Relaxed surfaces of GdLa2O4 (P-3m1)

Miller indices refer to the conventional cell with roughly a = 3.9 Å, c = 18.5 Å. A slab's termination, or an adsorbate's site, needn't be the most stable one. Unless it was free, the lattice is the bulk crystal's, which may come from another functional.

A (0001) slab (4 Gd, 8 La and 16 O atoms), relaxed in r2SCAN:
28
Lattice="3.8887 0 0 0 6.756 0 0 0 30.9132" pbc="T T F"
Gd 0 2.153 7.857
Gd 1.944 5.531 7.857
O 1.944 1.035 8.375
O 0 4.413 8.375
O 0 2.163 10.142
O 1.944 5.541 10.142
La 1.944 1.033 10.824
La 0 4.411 10.824
O 1.944 3.291 12.349
O 0 6.669 12.349
La 0 2.172 13.882
La 1.944 5.55 13.882
O 1.944 1.043 14.559
O 0 4.421 14.559
O 0 2.174 16.354
O 1.944 5.552 16.354
La 1.944 1.045 17.031
La 0 4.423 17.031
O 1.944 3.304 18.565
O 0 6.682 18.565
La 0 2.184 20.089
La 1.944 5.562 20.089
O 1.944 1.055 20.771
O 0 4.433 20.771
O 0 2.183 22.538
O 1.944 5.561 22.538
Gd 1.944 1.064 23.056
Gd 0 4.442 23.056

A (01-16) slab (20 Gd, 40 La and 80 O atoms), relaxed in r2SCAN:
140
Lattice="7.7952 0 0 -0.0859 27.4352 0 0 0 31.3821" pbc="T T F"
O 3.838 14.252 8.014
O 7.736 14.252 8.014
Gd 1.88 15.345 8.294
Gd 5.778 15.345 8.294
La 3.84 12.574 9.67
La 7.737 12.574 9.67
O 1.889 13.853 9.967
O 5.787 13.853 9.967
O 1.895 10.881 10.121
O 5.793 10.881 10.121
O 1.897 16.698 10.109
O 5.795 16.698 10.109
O 1.894 7.537 10.181
O 5.792 7.537 10.181
La 3.843 8.786 10.382
La 7.741 8.786 10.382
Gd -0.047 17.911 10.482
Gd 3.851 17.911 10.482
La 1.9 15.075 11.945
La 5.797 15.075 11.945
La 1.893 5.953 11.959
La 5.79 5.953 11.959
O 3.843 7.239 12.199
O 7.74 7.239 12.199
O 3.843 13.217 12.182
O 7.741 13.217 12.182
O -0.049 16.393 12.182
O 3.848 16.393 12.182
O -0.053 19.24 12.346
O 3.845 19.24 12.346
O 3.846 10.036 12.368
O 7.743 10.036 12.368
O 3.84 4.259 12.472
O 7.737 4.259 12.472
O 3.833 0.983 12.562
O 7.731 0.983 12.561
La 1.897 11.356 12.601
La 5.795 11.356 12.601
La 1.883 2.191 12.743
La 5.781 2.191 12.743
Gd 1.91 20.45 12.714
Gd 5.807 20.45 12.714
La 3.847 8.439 14.199
La 7.745 8.439 14.199
La -0.045 17.641 14.169
La 3.853 17.641 14.169
Gd 3.754 26.963 14.231
Gd 7.652 26.964 14.231
O 1.902 18.946 14.439
O 5.8 18.946 14.439
O 1.896 6.58 14.459
O 5.794 6.58 14.459
O 1.899 9.743 14.489
O 5.796 9.743 14.489
O 1.901 15.802 14.529
O 5.799 15.802 14.529
O 1.922 21.868 14.517
O 5.82 21.868 14.518
O 1.879 0.595 14.594
O 5.776 0.595 14.594
O 1.9 12.658 14.629
O 5.798 12.658 14.629
O 1.885 3.388 14.748
O 5.782 3.388 14.748
Gd -0.03 23.052 14.85
Gd 3.868 23.052 14.85
La 3.834 4.699 14.942
La 7.731 4.699 14.942
La 3.849 13.944 14.939
La 7.747 13.944 14.939
La 1.902 11.017 16.443
La 5.8 11.017 16.443
La 1.918 20.262 16.44
La 5.816 20.262 16.44
Gd 1.884 1.909 16.532
Gd 5.781 1.909 16.532
O -0.031 21.573 16.634
O 3.867 21.573 16.634
O 3.851 12.303 16.753
O 7.749 12.303 16.753
O -0.025 24.366 16.788
O 3.873 24.366 16.788
O 3.83 3.093 16.865
O 7.727 3.093 16.865
O 3.85 6.015 16.943
O 7.747 6.015 16.943
O 3.851 9.159 16.853
O 7.748 9.159 16.853
O -0.045 15.218 16.893
O 3.853 15.218 16.893
O -0.042 18.381 16.923
O 3.856 18.381 16.923
La 1.899 7.32 17.213
La 5.797 7.32 17.213
La 1.904 16.522 17.183
La 5.802 16.522 17.183
Gd 1.912 25.433 17.151
Gd 5.809 25.433 17.151
La -0.029 22.77 18.639
La 3.868 22.77 18.639
Gd 3.842 4.511 18.668
Gd 7.739 4.511 18.668
La -0.043 13.605 18.781
La 3.855 13.605 18.781
O 1.918 23.978 18.821
O 5.816 23.978 18.821
O 1.912 20.702 18.91
O 5.81 20.702 18.91
O 1.907 5.721 19.036
O 5.804 5.721 19.036
O 1.906 14.925 19.014
O 5.803 14.925 19.014
O 1.903 8.568 19.2
O 5.801 8.568 19.2
O 1.909 11.744 19.2
O 5.806 11.744 19.2
O 1.909 17.722 19.183
O 5.807 17.722 19.183
La 3.852 9.886 19.437
La 7.75 9.886 19.437
La -0.039 19.008 19.423
La 3.859 19.008 19.423
Gd 1.901 7.05 20.9
Gd 5.798 7.05 20.9
La 1.908 16.175 21
La 5.806 16.175 21
O -0.04 17.424 21.201
O 3.858 17.424 21.201
O 3.855 8.263 21.273
O 7.752 8.263 21.273
O -0.041 14.08 21.261
O 3.857 14.08 21.261
O -0.035 11.108 21.415
O 3.862 11.108 21.415
La 1.912 12.387 21.713
La 5.809 12.387 21.713
Gd -0.026 9.616 23.088
Gd 3.871 9.616 23.088
O 1.914 10.709 23.368
O 5.811 10.709 23.368

A (01-13) slab (8 Gd, 16 La and 32 O atoms), relaxed in r2SCAN:
56
Lattice="3.8887 0 0 -1.9444 21.2834 0 0 0 26.4608" pbc="T T F"
O 1.944 12.754 7.871
O 0 5.651 8.059
O 0 19.889 8.076
La 1.944 6.796 8.55
La 0 13.853 8.48
Gd 1.944 20.812 8.656
O 1.944 15.93 8.949
O 0 8.838 8.965
La 1.944 10.637 8.97
La 0 17.692 9.069
Gd 0 3.754 9.204
O 0 11.763 9.658
O 1.944 18.814 9.75
O 1.944 4.671 9.86
O 1.944 7.299 10.818
O 0 14.33 10.781
O 0 0.132 10.858
La 0 8.514 11.417
La 1.944 15.514 11.442
Gd 1.944 1.138 11.581
O 1.944 10.394 11.558
O 0 17.418 11.567
La 0 12.229 11.938
Gd 1.944 5.346 12.038
La 1.944 19.24 12.013
O 0 6.376 12.725
O 1.944 13.32 12.713
O 0 20.361 12.708
O 1.944 1.793 13.736
O 1.944 16.132 13.748
O 0 9.092 13.753
Gd 0 2.824 14.423
La 1.944 10.213 14.448
La 0 17.224 14.522
Gd 0 7.032 14.88
O 0 12.034 14.894
O 1.944 19.059 14.903
La 1.944 13.939 15.019
La 0 20.938 15.044
O 0 0.87 15.643
O 1.944 8.037 15.602
O 0 15.122 15.679
O 0 3.499 16.601
O 1.944 10.639 16.711
O 0 17.69 16.803
Gd 1.944 4.415 17.257
La 0 11.761 17.392
O 1.944 13.523 17.512
La 1.944 18.816 17.491
O 0 20.614 17.496
Gd 1.944 8.641 17.805
La 0 1.374 17.911
La 0 15.6 17.981
O 1.944 2.519 18.402
O 0 9.564 18.385
O 1.944 16.699 18.59

A (01-12) slab (16 Gd, 32 La and 64 O atoms), relaxed in r2SCAN:
112
Lattice="7.7952 0 0 -0.1214 19.7831 0 0 0 28.9952" pbc="T T F"
O 3.835 5.182 8.045
O 7.732 5.182 8.045
La 1.885 6.242 8.734
La 5.783 6.242 8.734
Gd 3.835 3.188 8.939
Gd 7.733 3.188 8.939
O 1.907 12.112 8.893
O 5.805 12.112 8.893
O -0.039 8.125 9.362
O 3.859 8.125 9.362
O 1.889 3.963 9.695
O 5.786 3.963 9.695
La 1.908 9.905 9.723
La 5.805 9.905 9.723
La -0.045 13.134 9.673
La 3.853 13.134 9.673
O -0.037 19.059 10.173
O 3.861 19.059 10.173
O 1.922 15.038 10.403
O 5.82 15.038 10.403
O -0.041 10.901 10.546
O 3.856 10.901 10.546
Gd 2.032 0.139 10.824
Gd 5.93 0.139 10.824
La -0.035 16.793 10.797
La 3.863 16.793 10.797
O 1.905 6.383 11.041
O 5.803 6.383 11.041
O 1.914 17.769 11.643
O 5.811 17.769 11.643
La -0.043 7.465 11.825
La 3.854 7.465 11.825
Gd 1.911 4.258 11.981
Gd 5.809 4.258 11.981
O -0.035 13.262 12.018
O 3.863 13.262 12.018
O 1.908 9.293 12.206
O 5.806 9.293 12.206
O 3.854 5.18 12.788
O 7.752 5.18 12.788
La 1.914 14.331 12.839
La 5.811 14.331 12.839
La -0.035 11.032 12.88
La 3.862 11.032 12.88
O 2.039 0.418 13.132
O 5.937 0.418 13.132
O -0.033 16.159 13.256
O 3.865 16.159 13.256
O 1.913 11.996 13.781
O 5.811 11.996 13.781
La 1.918 17.901 13.934
La 5.815 17.901 13.934
Gd 0.085 1.319 13.953
Gd 3.983 1.319 13.953
O -0.038 7.705 14.192
O 3.86 7.705 14.192
O -0.03 18.886 14.804
O 3.867 18.886 14.804
Gd -0.032 5.489 15.042
Gd 3.866 5.489 15.042
La 1.912 8.691 15.061
La 5.809 8.691 15.061
O 1.916 14.595 15.215
O 5.814 14.595 15.215
O -0.035 10.432 15.739
O 3.863 10.432 15.739
O 1.912 6.39 15.864
O 5.809 6.39 15.864
La -0.033 15.559 16.115
La 3.865 15.559 16.115
O 0.097 1.629 16.207
O 3.994 1.629 16.207
La 1.916 12.261 16.156
La 5.813 12.261 16.156
O 1.921 17.298 16.79
O 5.819 17.298 16.79
Gd 2.039 2.55 17.015
Gd 5.937 2.55 17.015
O -0.034 13.329 16.977
O 3.864 13.329 16.977
La -0.025 19.126 17.171
La 3.873 19.126 17.171
O 1.916 8.822 17.353
O 5.813 8.822 17.353
O 2.046 0.425 17.954
O 5.943 0.425 17.954
Gd 1.919 6.669 18.171
Gd 5.816 6.669 18.171
La -0.033 9.798 18.199
La 3.864 9.798 18.199
O -0.027 15.69 18.449
O 3.871 15.69 18.449
O 1.907 11.553 18.593
O 5.805 11.553 18.593
O -0.031 7.532 18.822
O 3.866 7.532 18.822
O 2.062 2.845 19.3
O 5.96 2.845 19.3
La -0.023 13.457 19.322
La 3.874 13.457 19.322
La 1.922 16.686 19.272
La 5.819 16.686 19.272
O -0.03 18.466 19.633
O 3.868 18.466 19.633
Gd 0.116 3.62 20.056
Gd 4.013 3.62 20.056
O 1.922 14.479 20.102
O 5.82 14.479 20.102
La 2.066 0.567 20.261
La 5.963 0.567 20.261
O 0.116 1.626 20.95
O 4.014 1.626 20.95
